Relaxed structures from a DFT study of an adatom of Ni on free-standing monolayer GaSe

They can include metastable forms and reference structures, such as a clean host or a free molecule. Learned potentials proposed many of the starting structures, and made any amorphous part.

A slab (Ga72NiSe72, charge +2, net moment 2 μB), relaxed in HSE06:
145
Lattice="22.6561 0 0 -11.328 19.6207 0 0 0 21" pbc="T T F"
Se 0.019 2.19 7.566
Se 3.793 2.183 7.637
Se 7.556 2.182 7.637
Se 11.324 2.182 7.637
Se 15.087 2.183 7.637
Se 18.861 2.191 7.564
Se -1.888 5.497 7.566
Se 1.9 5.462 7.637
Se 5.672 5.454 7.639
Se 9.44 5.452 7.641
Se 13.208 5.454 7.639
Se 16.981 5.462 7.638
Se -3.781 8.732 7.627
Se 0.005 8.732 7.627
Se 3.781 8.722 7.638
Se 7.554 8.719 7.641
Se 11.326 8.719 7.641
Se 15.1 8.722 7.637
Se -5.665 11.989 7.635
Se -1.888 11.993 7.632
Se 1.889 11.989 7.635
Se 5.664 11.985 7.638
Se 9.44 11.981 7.64
Se 13.216 11.985 7.638
Se -7.544 15.249 7.627
Se 3.768 15.249 7.628
Se 7.548 15.244 7.639
Se 11.332 15.244 7.639
Se -3.773 15.258 7.632
Se -0.003 15.258 7.632
Se -9.399 18.506 7.566
Se -5.651 18.528 7.627
Se -1.888 18.531 7.635
Se 1.875 18.528 7.627
Se 5.623 18.506 7.566
Se 9.441 18.508 7.568
Ga -1.889 3.308 8.634
Ga -11.293 19.6 8.636
Ga 7.518 19.602 8.634
Ga 1.896 3.274 8.726
Ga 16.985 3.273 8.725
Ga 9.44 16.342 8.729
Ga 7.561 0.002 8.791
Ga 11.319 0.002 8.791
Ga 5.69 3.283 8.793
Ga 9.44 3.276 8.796
Ga 13.19 3.283 8.793
Ga 7.561 6.545 8.798
Ga 11.319 6.545 8.798
Ga -3.777 6.561 8.763
Ga 0.002 6.561 8.763
Ga 3.8 6.555 8.793
Ga 15.08 6.555 8.794
Ga -1.888 9.82 8.784
Ga 1.895 9.816 8.791
Ga 5.67 9.806 8.797
Ga 9.44 9.8 8.799
Ga 13.21 9.806 8.796
Ga 16.986 9.816 8.791
Ga -3.775 13.08 8.79
Ga -0.001 13.08 8.79
Ga 3.774 13.071 8.792
Ga 7.551 13.051 8.795
Ga 11.329 13.051 8.795
Ga 15.107 13.071 8.791
Ga -9.422 16.338 8.763
Ga -5.655 16.344 8.784
Ga -1.888 16.349 8.79
Ga 1.879 16.344 8.784
Ga 5.646 16.338 8.764
Ga -7.532 19.61 8.762
Ga 3.757 19.61 8.763
Ga -1.887 3.38 11.074
Ga -11.232 19.566 11.076
Ga 7.456 19.565 11.074
Ga 7.562 0 11.248
Ga 11.319 0 11.248
Ga 2.082 3.381 11.195
Ga 16.799 3.38 11.195
Ga -3.784 6.565 11.222
Ga 0.008 6.565 11.222
Ga -5.669 9.817 11.248
Ga -1.888 9.819 11.241
Ga 1.894 9.817 11.248
Ga -7.548 13.071 11.248
Ga -3.775 13.08 11.247
Ga -0.001 13.08 11.247
Ga 3.773 13.071 11.249
Ga 9.44 16.128 11.198
Ga -9.421 16.33 11.221
Ga -5.656 16.345 11.241
Ga -1.888 16.348 11.247
Ga 1.88 16.345 11.242
Ga 5.645 16.33 11.222
Ga -7.525 19.614 11.221
Ga 3.748 19.614 11.221
Ga 5.71 3.289 11.253
Ga 9.44 3.277 11.255
Ga 13.171 3.289 11.253
Ga 7.564 6.546 11.257
Ga 11.316 6.546 11.257
Ga 3.816 6.569 11.253
Ga 15.065 6.569 11.253
Ga 5.671 9.806 11.255
Ga 9.44 9.796 11.258
Ga 13.21 9.805 11.255
Ga 7.546 13.03 11.254
Ga 11.334 13.03 11.254
Se -0.071 2.14 12.28
Se 18.948 2.14 12.276
Se 9.44 18.612 12.278
Se 3.794 2.173 12.407
Se 7.559 2.176 12.417
Se 11.321 2.176 12.417
Se 15.086 2.173 12.407
Se -1.888 5.437 12.37
Se 9.44 5.45 12.418
Se 1.891 5.467 12.407
Se 5.672 5.454 12.42
Se 13.208 5.454 12.419
Se 16.989 5.467 12.407
Se -3.775 8.715 12.398
Se -0.001 8.715 12.398
Se 3.777 8.727 12.418
Se 7.552 8.719 12.418
Se 11.328 8.719 12.418
Se 15.104 8.727 12.418
Se -5.662 11.99 12.408
Se -1.888 11.988 12.405
Se 1.887 11.99 12.408
Se 5.658 11.985 12.418
Se 9.44 11.98 12.421
Se 13.223 11.985 12.418
Se 7.538 15.248 12.409
Se 11.343 15.248 12.409
Se -7.555 15.262 12.398
Se -3.777 15.26 12.405
Se 0.001 15.261 12.405
Se 3.779 15.263 12.399
Se -9.449 18.535 12.369
Se -5.668 18.531 12.398
Se -1.888 18.528 12.408
Se 1.892 18.531 12.399
Se 5.674 18.537 12.369
Ni 20.766 1.091 13.436

A slab (Ga72NiSe72, charge +2, net moment 2 μB), relaxed in HSE06:
145
Lattice="22.6561 0 0 -11.328 19.6207 0 0 0 21" pbc="T T F"
Se 0 2.265 7.526
Se -9.366 18.489 7.529
Se 9.367 18.489 7.528
Se 3.8 2.194 7.634
Se 18.857 2.194 7.634
Se 11.329 15.234 7.634
Se 7.565 2.182 7.659
Se 11.328 2.179 7.665
Se 15.091 2.182 7.658
Se -1.896 5.472 7.658
Se 1.897 5.472 7.658
Se 5.672 5.461 7.659
Se 9.443 5.452 7.662
Se 13.214 5.452 7.662
Se 16.985 5.461 7.658
Se -3.777 8.726 7.671
Se 0 8.728 7.668
Se 3.778 8.726 7.671
Se 7.551 8.721 7.665
Se 11.328 8.717 7.662
Se 15.106 8.721 7.665
Se -5.66 11.987 7.672
Se -1.887 11.991 7.675
Se 1.888 11.991 7.675
Se 5.661 11.987 7.671
Se 9.435 11.979 7.659
Se 13.222 11.979 7.659
Se -7.537 15.243 7.659
Se 7.538 15.243 7.658
Se -3.769 15.257 7.668
Se 0 15.26 7.675
Se 3.77 15.257 7.668
Se -5.64 18.528 7.659
Se -1.883 18.53 7.671
Se 1.883 18.53 7.671
Se 5.641 18.528 7.658
Ga 0 0.001 8.394
Ga 3.796 0.007 8.741
Ga 18.861 0.007 8.74
Ga 1.903 3.284 8.74
Ga 20.754 3.284 8.74
Ga 9.437 16.331 8.74
Ga 13.22 16.331 8.741
Ga 7.575 0.01 8.821
Ga 11.328 0.006 8.828
Ga 15.081 0.01 8.821
Ga 5.7 3.291 8.804
Ga 9.453 3.28 8.82
Ga 13.204 3.28 8.82
Ga 16.957 3.291 8.804
Ga 7.566 6.547 8.82
Ga 11.328 6.541 8.82
Ga 15.091 6.547 8.82
Ga 0 6.559 8.811
Ga 3.796 6.556 8.821
Ga 18.86 6.556 8.821
Ga -1.889 9.816 8.829
Ga 1.89 9.815 8.829
Ga 5.669 9.808 8.828
Ga 9.442 9.796 8.82
Ga 13.215 9.796 8.82
Ga 16.988 9.808 8.828
Ga 11.328 13.039 8.804
Ga -3.773 13.077 8.829
Ga 0 13.081 8.832
Ga 3.773 13.077 8.829
Ga 7.55 13.056 8.821
Ga 15.107 13.056 8.821
Ga -5.648 16.342 8.812
Ga 5.649 16.342 8.811
Ga -1.883 16.35 8.829
Ga 1.883 16.35 8.829
Ga -0.001 0.003 10.803
Ga 3.884 0.091 11.209
Ga 18.772 0.091 11.209
Ga 2.021 3.318 11.208
Ga 20.636 3.318 11.208
Ga 9.465 16.212 11.209
Ga 13.191 16.212 11.21
Ga 7.577 0.015 11.28
Ga 11.328 0.007 11.286
Ga 15.08 0.015 11.279
Ga 5.734 3.311 11.264
Ga 9.458 3.282 11.279
Ga 13.199 3.282 11.278
Ga 16.922 3.311 11.263
Ga 0.001 6.548 11.265
Ga 11.328 6.541 11.279
Ga 3.801 6.555 11.279
Ga 7.571 6.55 11.279
Ga 15.086 6.55 11.278
Ga 18.856 6.555 11.279
Ga -1.888 9.812 11.287
Ga 1.889 9.812 11.287
Ga 5.67 9.807 11.286
Ga 9.441 9.79 11.278
Ga 13.216 9.79 11.279
Ga 16.987 9.808 11.286
Ga 11.328 13 11.264
Ga -3.775 13.079 11.287
Ga 0 13.081 11.289
Ga 3.775 13.079 11.287
Ga 7.552 13.052 11.279
Ga 15.105 13.053 11.28
Ga -5.658 16.348 11.266
Ga 5.658 16.347 11.265
Ga -1.886 16.351 11.287
Ga 1.887 16.351 11.287
Se 0 2.077 12.246
Se -9.53 18.583 12.244
Se 9.53 18.582 12.244
Se 3.814 2.203 12.424
Se 7.566 2.187 12.441
Se 11.328 2.184 12.444
Se 15.091 2.187 12.441
Se 18.843 2.202 12.424
Se -1.886 5.428 12.42
Se 1.887 5.428 12.42
Se 5.677 5.46 12.441
Se 9.444 5.453 12.44
Se 13.213 5.453 12.44
Se 16.98 5.459 12.441
Se -3.776 8.718 12.445
Se 0 8.706 12.44
Se 3.776 8.718 12.445
Se 7.555 8.719 12.444
Se 11.328 8.717 12.44
Se 15.102 8.719 12.444
Se -5.666 11.992 12.445
Se -1.889 11.99 12.445
Se 1.89 11.99 12.445
Se 5.667 11.992 12.445
Se 9.439 11.976 12.441
Se 13.218 11.976 12.442
Se 11.328 15.217 12.424
Se -7.571 15.274 12.422
Se -3.789 15.268 12.44
Se 0 15.263 12.445
Se 3.789 15.268 12.44
Se 7.571 15.274 12.421
Se -5.684 18.541 12.422
Se -1.89 18.533 12.445
Se 1.891 18.533 12.445
Se 5.685 18.541 12.421
Ni 0 -0.001 13.474

A slab (Ga72NiSe72, charge +1, net moment 1 μB), relaxed in HSE06:
145
Lattice="22.6561 0 0 -11.328 19.6207 0 0 0 21" pbc="T T F"
Se -0.003 2.235 7.565
Se 3.785 2.185 7.616
Se 7.555 2.181 7.633
Se 11.326 2.18 7.634
Se 15.097 2.182 7.632
Se 18.866 2.188 7.614
Se 9.439 5.45 7.632
Se -1.894 5.466 7.625
Se 1.893 5.463 7.629
Se 5.666 5.453 7.633
Se 13.213 5.451 7.63
Se 16.987 5.456 7.629
Se -3.776 8.725 7.63
Se 0.001 8.726 7.632
Se 3.778 8.724 7.635
Se 7.551 8.719 7.634
Se 11.327 8.717 7.63
Se 15.104 8.72 7.63
Se -5.66 11.987 7.63
Se -1.885 11.992 7.634
Se 1.89 11.993 7.637
Se 5.664 11.989 7.636
Se 9.438 11.983 7.632
Se 13.218 11.983 7.629
Se -7.541 15.247 7.625
Se 11.328 15.244 7.612
Se -3.771 15.259 7.632
Se 0.003 15.262 7.637
Se 3.777 15.261 7.636
Se 7.549 15.253 7.635
Se -9.394 18.5 7.564
Se -5.651 18.528 7.629
Se -1.884 18.53 7.635
Se 1.887 18.531 7.636
Se 5.656 18.532 7.634
Se 9.399 18.507 7.572
Ga 0.006 0.003 8.54
Ga 20.749 3.286 8.748
Ga 13.22 16.326 8.748
Ga 3.791 0.004 8.751
Ga 7.565 0.004 8.788
Ga 11.329 0.003 8.791
Ga 15.093 0.006 8.789
Ga 18.868 0.012 8.757
Ga 1.899 3.281 8.752
Ga 5.676 3.277 8.782
Ga 9.444 3.274 8.788
Ga 13.208 3.275 8.787
Ga 16.974 3.281 8.779
Ga 3.785 6.55 8.787
Ga 7.557 6.542 8.788
Ga 11.326 6.539 8.787
Ga 15.095 6.543 8.785
Ga -0.001 6.551 8.78
Ga 18.868 6.552 8.783
Ga -1.889 9.814 8.787
Ga 1.89 9.814 8.789
Ga 5.667 9.81 8.791
Ga 9.44 9.801 8.787
Ga 13.214 9.801 8.785
Ga 16.99 9.809 8.786
Ga -3.773 13.078 8.787
Ga 0.002 13.082 8.79
Ga 3.777 13.08 8.791
Ga 7.552 13.068 8.789
Ga 11.329 13.059 8.779
Ga 15.108 13.064 8.784
Ga -5.655 16.344 8.78
Ga 5.66 16.348 8.786
Ga 9.445 16.334 8.756
Ga -1.883 16.351 8.79
Ga 1.888 16.352 8.791
Ga 0.022 0.011 10.963
Ga 3.831 0.041 11.212
Ga 7.567 0.004 11.245
Ga 11.329 0.003 11.248
Ga 15.092 0.008 11.246
Ga 18.826 0.062 11.219
Ga 1.951 3.297 11.213
Ga 5.692 3.286 11.241
Ga 9.445 3.275 11.245
Ga 13.204 3.276 11.244
Ga 16.955 3.293 11.238
Ga 20.686 3.312 11.209
Ga -0.002 6.548 11.235
Ga 7.559 6.543 11.245
Ga 11.326 6.539 11.244
Ga 15.092 6.546 11.242
Ga 3.787 6.551 11.244
Ga 18.865 6.557 11.24
Ga -1.889 9.814 11.244
Ga 1.89 9.814 11.246
Ga 5.667 9.81 11.248
Ga 9.44 9.797 11.244
Ga 13.215 9.798 11.242
Ga 16.989 9.809 11.243
Ga 11.329 13.037 11.238
Ga -3.773 13.078 11.244
Ga 0.003 13.082 11.247
Ga 3.778 13.081 11.248
Ga 7.553 13.065 11.245
Ga 15.111 13.059 11.241
Ga -5.658 16.345 11.235
Ga 9.466 16.273 11.218
Ga 13.211 16.258 11.209
Ga -1.884 16.351 11.246
Ga 1.89 16.352 11.248
Ga 5.665 16.351 11.24
Se -0.021 2.173 12.296
Se -9.456 18.515 12.297
Se 9.465 18.545 12.298
Se 3.785 2.185 12.399
Se 7.555 2.181 12.402
Se 11.326 2.181 12.403
Se 15.095 2.185 12.402
Se 18.858 2.202 12.405
Se 1.887 5.446 12.391
Se -1.895 5.455 12.391
Se 5.666 5.453 12.402
Se 9.44 5.45 12.402
Se 13.213 5.452 12.401
Se 16.985 5.459 12.399
Se -3.777 8.724 12.401
Se 0 8.717 12.398
Se 3.776 8.722 12.404
Se 7.552 8.718 12.403
Se 11.328 8.717 12.401
Se 15.103 8.72 12.4
Se -5.661 11.987 12.401
Se -1.887 11.991 12.4
Se 1.891 11.992 12.402
Se 5.666 11.991 12.404
Se 9.44 11.98 12.402
Se 13.22 11.98 12.399
Se 11.335 15.231 12.405
Se -7.551 15.252 12.391
Se -3.779 15.262 12.398
Se 0.003 15.262 12.402
Se 3.786 15.266 12.402
Se 7.565 15.265 12.392
Se -5.669 18.532 12.391
Se -1.887 18.53 12.404
Se 1.89 18.532 12.404
Se 5.674 18.54 12.393
Ni 0.009 0.005 13.436

A slab (Ga72NiSe72, net moment 2 μB), relaxed in HSE06:
145
Lattice="22.6561 0 0 -11.328 19.6207 0 0 0 21" pbc="T T F"
Se -0.005 2.256 7.861
Se -9.376 18.488 7.86
Se 3.778 2.181 8.001
Se 7.555 2.182 7.97
Se 11.331 2.18 7.969
Se 15.106 2.179 7.974
Se 18.877 2.163 8.01
Se 13.215 5.45 7.967
Se 16.99 5.446 7.969
Se -1.895 5.457 7.984
Se 1.894 5.462 7.975
Se 5.667 5.452 7.97
Se 9.441 5.451 7.967
Se -3.777 8.723 7.961
Se 0 8.725 7.966
Se 3.778 8.726 7.966
Se 7.553 8.723 7.969
Se 11.327 8.72 7.968
Se 15.103 8.72 7.968
Se -5.662 11.988 7.961
Se -1.887 11.991 7.967
Se 1.891 11.993 7.972
Se 5.664 11.994 7.97
Se 9.44 11.993 7.974
Se 13.21 11.991 7.97
Se -7.55 15.251 7.985
Se -3.772 15.258 7.966
Se 0.004 15.261 7.971
Se 3.782 15.264 7.981
Se 7.561 15.267 8.02
Se 11.311 15.267 8.011
Se -5.65 18.53 7.974
Se -1.882 18.53 7.965
Se 1.891 18.529 7.97
Se 5.674 18.535 8.02
Se 9.383 18.498 7.955
Ga 0.007 0.003 8.873
Ga 7.564 0.001 9.123
Ga 11.332 -0.002 9.121
Ga 15.094 0.004 9.137
Ga -1.88 3.268 9.116
Ga 1.87 3.262 9.119
Ga 5.679 3.279 9.131
Ga 9.445 3.272 9.121
Ga 13.217 3.271 9.123
Ga 16.984 3.273 9.137
Ga 0.004 6.549 9.122
Ga 3.782 6.549 9.123
Ga 7.556 6.543 9.121
Ga 11.329 6.541 9.12
Ga 15.102 6.539 9.121
Ga 18.868 6.55 9.122
Ga -5.664 9.811 9.117
Ga -1.89 9.811 9.119
Ga 1.889 9.812 9.121
Ga 5.665 9.815 9.122
Ga 9.441 9.812 9.124
Ga 13.214 9.809 9.121
Ga -3.776 13.079 9.119
Ga 0.001 13.081 9.122
Ga 3.778 13.082 9.129
Ga 7.55 13.07 9.138
Ga 11.326 13.072 9.138
Ga 15.107 13.065 9.123
Ga -5.654 16.35 9.123
Ga -9.437 16.36 9.117
Ga -1.885 16.351 9.121
Ga 1.891 16.352 9.129
Ga -7.567 19.609 9.118
Ga 5.659 16.348 9.159
Ga 9.438 16.356 9.2
Ga 7.556 19.617 9.199
Ga 0.948 0.547 11.062
Ga 3.801 0.025 11.59
Ga 7.571 -0.001 11.577
Ga 15.085 -0.001 11.59
Ga 1.921 3.279 11.591
Ga 5.698 3.29 11.586
Ga 9.449 3.273 11.577
Ga 13.216 3.272 11.58
Ga 16.978 3.273 11.593
Ga 20.737 3.282 11.581
Ga 7.559 6.547 11.577
Ga 11.329 6.541 11.576
Ga 15.101 6.541 11.577
Ga 0.001 6.551 11.577
Ga 3.785 6.557 11.578
Ga 18.863 6.558 11.575
Ga -5.664 9.81 11.574
Ga -1.89 9.812 11.576
Ga 1.887 9.812 11.578
Ga 5.663 9.813 11.578
Ga 9.442 9.81 11.58
Ga 13.215 9.808 11.578
Ga -3.776 13.077 11.576
Ga -0.001 13.08 11.578
Ga 3.774 13.079 11.587
Ga 7.542 13.065 11.59
Ga 11.324 13.068 11.593
Ga 15.111 13.057 11.576
Ga -5.654 16.347 11.577
Ga -1.887 16.349 11.578
Ga 1.886 16.35 11.586
Ga 5.655 16.345 11.613
Ga 13.212 16.319 11.581
Ga 0.002 19.619 11.577
Ga 9.433 16.387 11.664
Ga 7.578 19.599 11.664
Se 3.809 2.199 12.748
Se 7.569 2.18 12.737
Se 11.33 2.18 12.73
Se 15.094 2.183 12.744
Se -1.904 5.472 12.716
Se 1.899 5.479 12.733
Se 5.672 5.465 12.737
Se 9.443 5.452 12.731
Se 13.214 5.452 12.731
Se 16.986 5.458 12.737
Se -3.78 8.729 12.734
Se -0.003 8.726 12.732
Se 3.777 8.728 12.734
Se 7.553 8.723 12.731
Se 11.329 8.718 12.732
Se 15.104 8.721 12.728
Se -5.658 11.982 12.734
Se -1.889 11.99 12.729
Se 1.883 11.988 12.733
Se 5.655 11.979 12.743
Se 9.437 11.981 12.744
Se 13.22 11.982 12.738
Se -7.54 15.235 12.716
Se 7.534 15.225 12.748
Se -3.772 15.255 12.732
Se -0.004 15.257 12.733
Se -5.632 18.526 12.733
Se -1.88 18.528 12.734
Se 1.873 18.528 12.742
Se 5.624 18.534 12.748
Se 18.872 2.195 12.75
Se 11.337 15.247 12.75
Se 3.761 15.252 12.75
Se -0.034 2.344 12.866
Se -9.308 18.419 12.869
Se 9.265 18.432 12.963
Ni 11.287 19.591 13.14

A slab (Ga72NiSe72), relaxed in HSE06:
145
Lattice="22.6561 0 0 -11.328 19.6207 0 0 0 21" pbc="T T F"
Se -0.007 2.26 7.874
Se -9.375 18.484 7.874
Se 3.775 2.18 8.027
Se 7.552 2.181 7.993
Se 11.329 2.179 7.989
Se 15.104 2.18 7.991
Se 18.876 2.164 8.023
Se 5.665 5.45 7.993
Se 9.44 5.45 7.987
Se 13.214 5.449 7.985
Se 16.989 5.446 7.986
Se -1.895 5.459 8.003
Se 1.894 5.459 8.002
Se -3.777 8.724 7.979
Se 0.001 8.725 7.986
Se 3.778 8.725 7.986
Se 7.552 8.721 7.989
Se 11.326 8.719 7.985
Se 15.103 8.719 7.985
Se -5.661 11.988 7.979
Se -1.886 11.992 7.986
Se 1.891 11.993 7.991
Se 5.664 11.993 7.988
Se 9.439 11.991 7.991
Se 13.211 11.989 7.986
Se -7.548 15.25 8.002
Se -3.772 15.259 7.986
Se 0.004 15.262 7.991
Se 3.782 15.264 7.998
Se 7.56 15.266 8.034
Se 11.312 15.265 8.023
Se -5.654 18.531 8.001
Se -1.884 18.53 7.986
Se 1.89 18.529 7.989
Se 5.672 18.535 8.034
Se 9.379 18.495 7.958
Ga 0.001 0.001 8.873
Ga 7.563 0 9.146
Ga 11.331 -0.002 9.141
Ga -1.882 3.269 9.132
Ga 1.865 3.257 9.145
Ga 9.443 3.271 9.142
Ga 13.216 3.271 9.142
Ga 0.003 6.549 9.144
Ga 3.782 6.55 9.146
Ga 7.554 6.542 9.142
Ga 11.328 6.54 9.139
Ga 15.101 6.539 9.138
Ga 18.866 6.551 9.14
Ga -5.664 9.81 9.135
Ga -1.889 9.812 9.138
Ga 1.889 9.813 9.141
Ga 5.664 9.814 9.141
Ga 9.441 9.81 9.141
Ga 13.213 9.808 9.138
Ga -3.776 13.079 9.138
Ga 0.001 13.081 9.141
Ga 3.778 13.083 9.148
Ga 15.107 13.063 9.139
Ga -5.655 16.349 9.144
Ga -9.438 16.357 9.131
Ga -1.885 16.351 9.141
Ga 1.891 16.352 9.148
Ga -7.575 19.608 9.143
Ga 15.094 0.004 9.155
Ga 5.676 3.277 9.156
Ga 16.983 3.273 9.153
Ga 7.55 13.07 9.154
Ga 11.326 13.071 9.152
Ga 5.659 16.348 9.175
Ga 9.439 16.356 9.209
Ga 7.556 19.617 9.208
Ga 0.942 0.543 11.062
Ga 3.8 0.016 11.616
Ga 7.573 -0.001 11.6
Ga 15.088 0 11.607
Ga 1.914 3.283 11.617
Ga 5.693 3.287 11.611
Ga 9.447 3.273 11.599
Ga 13.216 3.272 11.598
Ga 16.977 3.274 11.608
Ga 20.733 3.288 11.597
Ga 7.558 6.546 11.599
Ga 11.328 6.541 11.595
Ga 15.1 6.541 11.595
Ga 0.001 6.554 11.598
Ga 3.786 6.56 11.6
Ga 18.862 6.56 11.593
Ga -5.664 9.81 11.591
Ga -1.89 9.813 11.595
Ga 1.888 9.813 11.598
Ga 5.664 9.814 11.597
Ga 9.441 9.809 11.598
Ga 13.214 9.807 11.594
Ga -3.775 13.077 11.595
Ga 0 13.081 11.597
Ga 3.776 13.081 11.605
Ga 7.544 13.068 11.607
Ga 11.324 13.066 11.607
Ga 15.113 13.055 11.592
Ga -5.652 16.345 11.598
Ga -1.886 16.349 11.598
Ga 5.658 16.348 11.628
Ga 13.214 16.311 11.596
Ga 1.888 16.35 11.605
Ga 0.003 19.618 11.598
Ga 9.439 16.388 11.674
Ga 7.583 19.601 11.673
Se -1.906 5.476 12.734
Se 13.214 5.452 12.75
Se 11.329 8.718 12.75
Se 15.104 8.721 12.745
Se -1.888 11.99 12.748
Se -7.539 15.232 12.734
Se 3.801 2.195 12.77
Se 7.567 2.179 12.76
Se 11.33 2.18 12.75
Se 15.094 2.183 12.761
Se 18.87 2.196 12.764
Se 1.899 5.487 12.756
Se 5.671 5.464 12.76
Se 9.443 5.452 12.751
Se 16.986 5.458 12.754
Se -3.78 8.73 12.752
Se -0.003 8.729 12.752
Se 3.779 8.732 12.756
Se 7.553 8.723 12.75
Se -5.657 11.981 12.752
Se 1.885 11.99 12.752
Se 5.657 11.982 12.761
Se 9.438 11.981 12.76
Se 13.22 11.981 12.753
Se 7.54 15.23 12.762
Se 11.337 15.245 12.764
Se -3.77 15.254 12.752
Se -0.002 15.258 12.752
Se 3.765 15.254 12.767
Se -5.627 18.523 12.756
Se -1.877 18.527 12.756
Se 1.877 18.529 12.761
Se 5.63 18.536 12.762
Se -0.04 2.351 12.881
Se -9.308 18.409 12.882
Se 9.278 18.438 12.968
Ni 11.294 19.599 13.126

A slab (Ga72NiSe72, charge -2), relaxed in r2SCAN+rVV10:
145
Lattice="22.5035 0 0 -11.2517 19.4886 0 0 0 21" pbc="T T F"
Se 9.234 18.324 7.896
Se 0.001 2.235 7.959
Se 1.88 5.446 8.045
Se -9.317 18.373 7.961
Se -5.593 18.392 8.04
Se 18.77 2.148 8.127
Se 7.497 2.162 8.095
Se 11.255 2.165 8.084
Se 15.01 2.166 8.082
Se -1.873 5.413 8.121
Se 5.621 5.412 8.095
Se 9.376 5.413 8.085
Se 13.13 5.414 8.084
Se 16.885 5.407 8.086
Se -3.749 8.664 8.079
Se -0.004 8.666 8.088
Se 3.754 8.664 8.088
Se 7.502 8.665 8.084
Se 11.254 8.664 8.084
Se 15.005 8.663 8.088
Se -5.624 11.91 8.079
Se -1.875 11.91 8.083
Se 1.875 11.911 8.084
Se 5.621 11.908 8.075
Se 9.38 11.917 8.082
Se 13.125 11.92 8.086
Se 7.5 15.147 8.121
Se -7.502 15.161 8.121
Se -3.749 15.152 8.087
Se 0.001 15.158 8.084
Se 3.747 15.156 8.081
Se 11.245 15.182 8.127
Se -1.871 18.408 8.087
Se 1.871 18.403 8.074
Se 5.615 18.411 8.121
Se 3.735 2.156 8.162
Ga 11.133 19.422 9.081
Ga 9.37 3.241 9.242
Ga 13.137 3.243 9.24
Ga 0.031 6.485 9.247
Ga 3.721 6.484 9.244
Ga 7.491 6.495 9.242
Ga 11.252 6.497 9.238
Ga 15.014 6.491 9.241
Ga -1.874 9.743 9.243
Ga 1.874 9.74 9.241
Ga 5.621 9.749 9.241
Ga -5.617 9.75 9.24
Ga 9.376 9.756 9.24
Ga 13.128 9.758 9.24
Ga -7.497 13 9.25
Ga -3.751 12.994 9.243
Ga -0.001 12.992 9.24
Ga 3.752 12.994 9.241
Ga 7.495 12.982 9.25
Ga -1.88 16.242 9.24
Ga 1.877 16.242 9.241
Ga -5.62 16.273 9.246
Ga -3.776 19.469 9.243
Ga 0.002 19.483 9.24
Ga 14.989 0 9.25
Ga -1.81 3.211 9.266
Ga 1.821 3.221 9.291
Ga 5.615 3.242 9.268
Ga 16.897 3.235 9.253
Ga -3.742 6.497 9.25
Ga 11.25 13.016 9.253
Ga 5.621 16.238 9.259
Ga -9.377 16.317 9.267
Ga 9.365 16.301 9.279
Ga 7.548 19.449 9.279
Ga -7.546 19.452 9.287
Ga 1.083 0.624 11.054
Ga 3.672 0 11.722
Ga -1.789 3.197 11.718
Ga 1.835 3.187 11.726
Ga 9.378 3.241 11.672
Ga 13.141 3.242 11.671
Ga 16.906 3.229 11.68
Ga 5.632 3.252 11.694
Ga -3.741 6.501 11.676
Ga 0.028 6.485 11.684
Ga 3.722 6.486 11.679
Ga 7.495 6.502 11.672
Ga 11.253 6.497 11.669
Ga 15.016 6.491 11.672
Ga -1.874 9.745 11.674
Ga 1.874 9.742 11.673
Ga 5.621 9.75 11.67
Ga -5.615 9.75 11.671
Ga 9.378 9.76 11.671
Ga 13.128 9.759 11.672
Ga -7.492 12.998 11.676
Ga -3.75 12.994 11.673
Ga 0 12.993 11.671
Ga 3.752 12.995 11.675
Ga 7.492 12.988 11.675
Ga 11.249 13.027 11.68
Ga -1.878 16.241 11.672
Ga 1.877 16.241 11.675
Ga 5.625 16.24 11.687
Ga -9.378 16.341 11.72
Ga -5.622 16.273 11.683
Ga 9.384 16.365 11.735
Ga 7.613 19.434 11.735
Ga -3.775 19.469 11.678
Ga 0.002 19.482 11.67
Ga 3.742 19.484 11.675
Se 7.522 2.159 12.834
Se 11.262 2.165 12.825
Se 15.006 2.166 12.834
Se 18.768 2.157 12.823
Se -1.878 5.434 12.814
Se 5.631 5.435 12.835
Se 9.379 5.416 12.825
Se 13.129 5.415 12.824
Se 16.882 5.411 12.832
Se -3.752 8.671 12.837
Se -0.002 8.673 12.829
Se 3.755 8.67 12.826
Se 7.506 8.671 12.825
Se 11.254 8.663 12.824
Se 15.005 8.663 12.821
Se -5.618 11.903 12.837
Se -1.873 11.912 12.83
Se 1.874 11.912 12.827
Se 5.617 11.902 12.838
Se 9.378 11.913 12.834
Se 13.127 11.916 12.832
Se -7.484 15.145 12.813
Se 7.491 15.132 12.81
Se -3.743 15.152 12.828
Se 0 15.157 12.827
Se 3.739 15.152 12.838
Se 11.251 15.175 12.824
Se -1.867 18.406 12.825
Se 1.864 18.402 12.838
Se 5.599 18.411 12.81
Se 3.792 2.191 12.863
Se 1.883 5.455 12.883
Se -5.589 18.395 12.881
Ni 11.212 19.462 12.909
Se -0.027 2.251 13.079
Se -9.312 18.337 13.083
Se 9.238 18.327 13.104
